Relaxed crystal structures

Mg2TiWN4 (I-4m2), relaxed in r2SCAN:
{"group": "I-4m2", "cell": {"a": 4.213, "c": 8.682}, "sites": [["W", "2a", 0, 0, 0], ["Mg", "2b", 0, 0, 0.5], ["Ti", "2c", 0, 0.5, 0.25], ["Mg", "2d", 0, 0.5, 0.75], ["N", "4e", 0, 0, 0.2469], ["N", "4f", 0, 0.5, 0.0017]]}

Mg2Ti2WN5 (P63/mmc), relaxed in r2SCAN:
{"group": "P6_3/mmc", "cell": {"a": 2.957, "c": 25.497}, "sites": [["N", "2a", 0, 0, 0], ["Ti", "4f", "1/3", "2/3", 0.0488], ["N", "4f", "2/3", "1/3", 0.0942], ["Mg", "4e", 0, 0, 0.1466], ["N", "4f", "1/3", "2/3", 0.1996], ["W", "2d", "2/3", "1/3", 0.25]]}

MgTi2WN4 (P63/mmc), relaxed in r2SCAN:
{"group": "P6_3/mmc", "cell": {"a": 2.967, "c": 20.598}, "sites": [["Mg", "2a", 0, 0, 0], ["N", "4f", "1/3", "2/3", 0.0653], ["Ti", "4f", "2/3", "1/3", 0.1188], ["N", "4e", 0, 0, 0.1874], ["W", "2c", "1/3", "2/3", 0.25]]}

MgSc2WN4 (P63/mmc), relaxed in r2SCAN:
{"group": "P6_3/mmc", "cell": {"a": 3.052, "c": 21.059}, "sites": [["Mg", "2a", 0, 0, 0], ["N", "4f", "1/3", "2/3", 0.0645], ["Sc", "4f", "2/3", "1/3", 0.1169], ["N", "4e", 0, 0, 0.1902], ["W", "2c", "1/3", "2/3", 0.25]]}

Mg3TiWN5 (Cm), relaxed in r2SCAN:
{"group": "Im", "cell": {"a": 6.898, "b": 4.232, "c": 6.805, "beta": 90.16}, "sites": [["W", "2a", 0, 0, 0], ["Ti", "2a", 0.2213, 0, 0.3899], ["Mg", "2a", 0.4135, 0, 0.8186], ["Mg", "2a", 0.6143, 0, 0.2116], ["Mg", "2a", 0.8156, 0, 0.6004], ["N", "2a", 0.504, 0, 0.5094], ["N", "2a", 0.2973, 0, 0.1218], ["N", "2a", 0.7143, 0, 0.9204], ["N", "2a", 0.9303, 0, 0.2994], ["N", "2a", 0.1052, 0, 0.7375]]}

Mg2TiTaWN5 (P63mc), relaxed in r2SCAN:
{"group": "P6_3mc", "cell": {"a": 2.983, "c": 25.745}, "sites": [["N", "2a", 0, 0, 0], ["Ti", "2b", "1/3", "2/3", 0.0467], ["N", "2b", "2/3", "1/3", 0.0918], ["Mg", "2a", 0, 0, 0.1431], ["N", "2b", "1/3", "2/3", 0.1961], ["W", "2b", "2/3", "1/3", 0.2457], ["N", "2b", "1/3", "2/3", 0.2956], ["Mg", "2a", 0, 0, 0.3474], ["N", "2b", "2/3", "1/3", 0.3994], ["Ta", "2b", "1/3", "2/3", 0.4496]]}

MgTi2WN4 (P63/mmc), relaxed in PBEsol:
{"group": "P6_3/mmc", "cell": {"a": 2.948, "c": 20.443}, "sites": [["Mg", "2a", 0, 0, 0], ["N", "4f", "1/3", "2/3", 0.0657], ["Ti", "4f", "2/3", "1/3", 0.1199], ["N", "4e", 0, 0, 0.1867], ["W", "2c", "1/3", "2/3", 0.25]]}

Sr2TiWN4 (P4mm), relaxed in r2SCAN:
{"group": "P4mm", "cell": {"a": 3.927, "c": 7.756}, "sites": [["W", "1a", 0, 0, 0.585], ["Ti", "1b", 0.5, 0.5, 0.4208], ["N", "2c", 0.5, 0, 0.5257], ["N", "1a", 0, 0, 0.8281], ["N", "1b", 0.5, 0.5, 0.1844], ["Sr", "1b", 0.5, 0.5, 0.8392], ["Sr", "1a", 0, 0, 0.1561]]}

Mg2TiVWN5 (P63mc), relaxed in r2SCAN:
{"group": "P6_3mc", "cell": {"a": 2.943, "c": 25.322}, "sites": [["N", "2a", 0, 0, 0], ["Ti", "2b", "1/3", "2/3", 0.0474], ["N", "2b", "2/3", "1/3", 0.0933], ["Mg", "2a", 0, 0, 0.1463], ["N", "2b", "1/3", "2/3", 0.1995], ["W", "2b", "2/3", "1/3", 0.2504], ["N", "2b", "1/3", "2/3", 0.301], ["Mg", "2a", 0, 0, 0.3551], ["N", "2b", "2/3", "1/3", 0.4071], ["V", "2b", "1/3", "2/3", 0.452]]}
